Relaxed structures from a DFT study of these cases:
- HfCl4 adsorbed on a full inhibitor layer of 1,2,4-triazole (bound by triazole + OH* → C2H2N3* + H2O; 3.4 per nm²) on amorphous SiO2 with 4.1 OH per nm²
- the reaction [C2H2N3]* + HfCl4 → Cl* + [C2H2N3]HfCl3 at a full inhibitor layer of 1,2,4-triazole (bound by triazole + OH* → C2H2N3* + H2O; 3.4 per nm²) on amorphous SiO2 with 4.1 OH per nm²
- the reaction O-H* + HfCl4 → O-HfCl3* + HCl at a full inhibitor layer of 1,2,4-triazole (bound by triazole + OH* → C2H2N3* + H2O; 3.4 per nm²) on amorphous SiO2 with 4.1 OH per nm²
- HfCl4 adsorbed on a full inhibitor layer of 1,2,4-triazole (bound by triazole + OH* → C2H2N3* + H2O; 3.4 per nm²), less one molecule per cell, on amorphous SiO2 with 4.1 OH per nm²
- the reaction O-H* + HfCl4 → O-HfCl3* + HCl at a full inhibitor layer of 1,2,4-triazole (bound by triazole + OH* → C2H2N3* + H2O; 3.4 per nm²), less one molecule per cell, on amorphous SiO2 with 4.1 OH per nm²
- the reaction [C2H2N3]* + HfCl4 → Cl* + [C2H2N3]HfCl3 at a full inhibitor layer of 1,2,4-triazole (bound by triazole + OH* → C2H2N3* + H2O; 3.4 per nm²), less one molecule per cell, on amorphous SiO2 with 4.1 OH per nm²

They can include metastable forms and reference structures, such as a clean host or a free molecule. Learned potentials proposed many of the starting structures, and made any amorphous part.

A slab (C8Cl4H16HfN12O56Si29), relaxed in r2SCAN+rVV10 with the first 34 atoms held:
126
Lattice="12.0481 0 0 -0.1842 12.0409 0 0 0 27.5" pbc="T T F"
H 6.495 8.504 6
H 1.397 2.37 6.221
H 5.891 4.253 6.189
H 11.44 11.547 6.235
O 0.269 11.591 6.618
O 0.771 2.226 6.933
O 8.161 3.645 7.092
H 10.633 4.226 7.212
Si 6.606 3.958 7.436
Si 6.571 8.685 7.449
Si 0.771 0.764 7.654
O 7.192 10.182 7.743
H 2.94 4.14 7.884
Si 9.444 3.98 8.027
O 5.941 2.668 8.148
O 7.549 7.546 8.092
O 5.076 8.57 8.086
O 2.237 0.405 8.21
O 6.488 5.182 8.481
O 9.145 0.083 8.704
O 11.695 0.874 8.784
O 9.067 5.368 8.81
O 3.884 10.753 8.875
O 9.703 2.679 8.951
Si 7.654 6.183 8.968
Si 7.948 10.878 9
Si 3.326 0.06 9.347
Si 10.2 1.178 9.301
Si 4.285 9.267 9.312
O 8.806 9.659 9.647
O 2.968 8.441 9.835
O 6.863 11.426 10.101
O 5.329 9.28 10.562
O 2.308 11.819 10.685
Si 3.01 4.297 9.331
O 3.045 5.893 9.459
O 4.477 1.156 9.66
Si 5.361 2.511 9.66
O 4.368 3.73 9.995
O 1.783 3.628 10.157
O 7.312 6.461 10.52
Si 2.869 7.021 10.567
O 6.545 2.631 10.769
O 10.332 1.094 10.906
Si 9.207 9.459 11.204
O 1.418 6.787 11.258
O 10.708 9.973 11.403
O 11.725 3.269 11.587
O 4.133 7.041 11.595
Si 1.293 3.32 11.674
O 9.015 7.956 11.745
Si 7.117 11.475 11.715
O 9.039 3.151 11.802
Si 4.982 8.403 11.928
Si 10.453 2.341 11.95
Si 7.584 2.454 11.998
Si 7.679 7.058 11.973
Si 1.995 0.304 12.123
O 7.903 0.871 12.086
O 8.198 10.357 12.087
O 1.971 1.936 12.205
O 0.309 11.829 12.286
O 6.416 7.948 12.527
O 1.7 4.582 12.652
Si 1.179 6.126 12.715
Si 11.421 10.605 12.705
O 5.912 11.243 12.784
O 4.002 9.259 12.891
O 8.008 5.904 13.032
O 2.735 11.622 13.234
O 11.697 6.137 13.287
O 0.252 9.362 13.261
O 10.762 1.764 13.424
O 6.992 2.85 13.459
O 1.915 7.186 13.72
O 10.293 11.22 13.696
Si 3.333 10.298 13.947
Si 1.134 8.512 14.308
Si 10.169 0.612 14.397
Si 5.877 11.37 14.419
O 9.144 4.155 14.574
Si 8.501 5.641 14.559
O 8.716 1.175 14.785
Si 7.324 1.998 14.819
H 4.704 5.617 14.849
Si 11.29 6.542 14.814
O 6.196 0.839 14.876
O 9.722 6.689 14.942
O 2.25 9.515 14.869
O 4.486 10.786 14.948
N 7.004 10.3 15.245
H 9.804 3.968 15.279
O 0.051 7.852 15.339
O 7.331 5.923 15.614
H 5.674 8.641 15.616
N 8.313 10.534 15.58
C 6.659 9.079 15.714
C 4.375 5.886 15.839
N 11.021 0.497 15.915
N 11.942 5.29 15.901
N 0.054 12.006 15.906
H 7.447 6.783 16.095
N 11.358 4.085 16.204
C 8.665 9.44 16.215
N 4.228 7.144 16.282
N 7.675 8.512 16.327
C 1.118 5.315 16.448
H 1.787 6.154 16.357
Cl 7.107 2.988 16.547
H 9.659 9.309 16.615
N 4.086 4.987 16.771
Cl 3.361 1.653 16.901
C 0.215 3.467 16.927
N 1.356 4.189 17.096
C 10.595 0.57 17.199
C 0.301 11.824 17.189
H 0.068 2.493 17.365
H 9.615 0.937 17.467
H 1.245 11.431 17.532
C 3.833 6.981 17.555
N 3.726 5.7 17.892
N 11.523 0.141 18.028
H 3.624 7.786 18.241
Hf 3.346 3.563 18.263
Cl 5.298 3.27 19.512
Cl 1.785 3.275 19.99

A slab (C6ClH14N9O56Si29), relaxed in r2SCAN+rVV10 with the first 34 atoms held:
115
Lattice="12.0481 0 0 -0.1842 12.0409 0 0 0 27.5" pbc="T T F"
H 6.495 8.504 6
H 1.397 2.37 6.221
H 5.891 4.253 6.189
H 11.44 11.547 6.235
O 0.269 11.591 6.618
O 0.771 2.226 6.933
O 8.161 3.645 7.092
H 10.633 4.226 7.212
Si 6.606 3.958 7.436
Si 6.571 8.685 7.449
Si 0.771 0.764 7.654
O 7.192 10.182 7.743
H 2.94 4.14 7.884
Si 9.444 3.98 8.027
O 5.941 2.668 8.148
O 7.549 7.546 8.092
O 5.076 8.57 8.086
O 2.237 0.405 8.21
O 6.488 5.182 8.481
O 9.145 0.083 8.704
O 11.695 0.874 8.784
O 9.067 5.368 8.81
O 3.884 10.753 8.875
O 9.703 2.679 8.951
Si 7.654 6.183 8.968
Si 7.948 10.878 9
Si 3.326 0.06 9.347
Si 10.2 1.178 9.301
Si 4.285 9.267 9.312
O 8.806 9.659 9.647
O 2.968 8.441 9.835
O 6.863 11.426 10.101
O 5.329 9.28 10.562
O 2.308 11.819 10.685
Si 3.009 4.298 9.33
O 3.021 5.893 9.469
O 4.474 1.16 9.66
Si 5.361 2.514 9.663
O 4.372 3.738 9.99
O 1.787 3.613 10.149
O 7.304 6.462 10.517
Si 2.857 7.025 10.577
O 6.534 2.624 10.788
O 10.331 1.099 10.905
Si 9.2 9.453 11.206
O 1.414 6.8 11.287
O 10.699 9.967 11.416
O 11.721 3.285 11.562
O 4.13 7.042 11.593
Si 1.29 3.325 11.666
O 9.01 7.949 11.742
Si 7.121 11.475 11.714
O 9.033 3.155 11.797
Si 10.454 2.357 11.934
Si 4.985 8.397 11.923
Si 7.585 2.447 12.009
Si 7.677 7.047 11.972
Si 1.98 0.309 12.115
O 7.915 0.866 12.086
O 8.193 10.351 12.092
O 1.958 1.937 12.203
O 0.292 11.837 12.264
O 6.417 7.944 12.527
O 1.702 4.581 12.642
Si 1.18 6.121 12.743
Si 11.423 10.607 12.706
O 5.911 11.253 12.783
O 4.015 9.259 12.896
O 8.012 5.886 13.016
O 2.712 11.618 13.231
O 11.708 6.12 13.334
O 0.286 9.383 13.251
O 10.782 1.784 13.404
O 7.016 2.818 13.488
O 1.919 7.184 13.744
O 10.314 11.222 13.725
Si 3.326 10.301 13.935
Si 1.132 8.513 14.312
Si 10.227 0.639 14.393
Si 5.884 11.357 14.418
Si 8.505 5.62 14.546
O 9.167 4.144 14.575
O 8.762 1.145 14.806
Si 7.372 1.973 14.844
O 6.247 0.806 14.92
Si 11.283 6.548 14.856
O 9.704 6.697 14.929
O 2.269 9.5 14.876
O 4.475 10.803 14.939
N 6.983 10.241 15.229
H 9.863 3.993 15.266
O 0.026 7.893 15.335
H 5.675 8.552 15.423
O 7.306 5.867 15.58
C 6.627 9.005 15.648
N 8.249 10.497 15.69
N 0.415 0.236 15.808
N 11.134 0.57 15.882
N 11.888 5.369 16.016
H 7.404 6.702 16.094
N 11.297 4.154 16.252
N 7.59 8.449 16.348
C 8.563 9.4 16.34
Cl 7.161 2.951 16.585
C 0.932 5.454 16.82
H 1.574 6.32 16.833
H 9.518 9.279 16.828
C 0.726 0.003 17.069
C 10.742 0.484 17.175
C 0.022 3.61 17.173
H 1.542 11.766 17.362
H 9.727 0.684 17.485
H 11.865 2.641 17.597
N 1.074 4.374 17.552
N 11.748 0.14 17.951
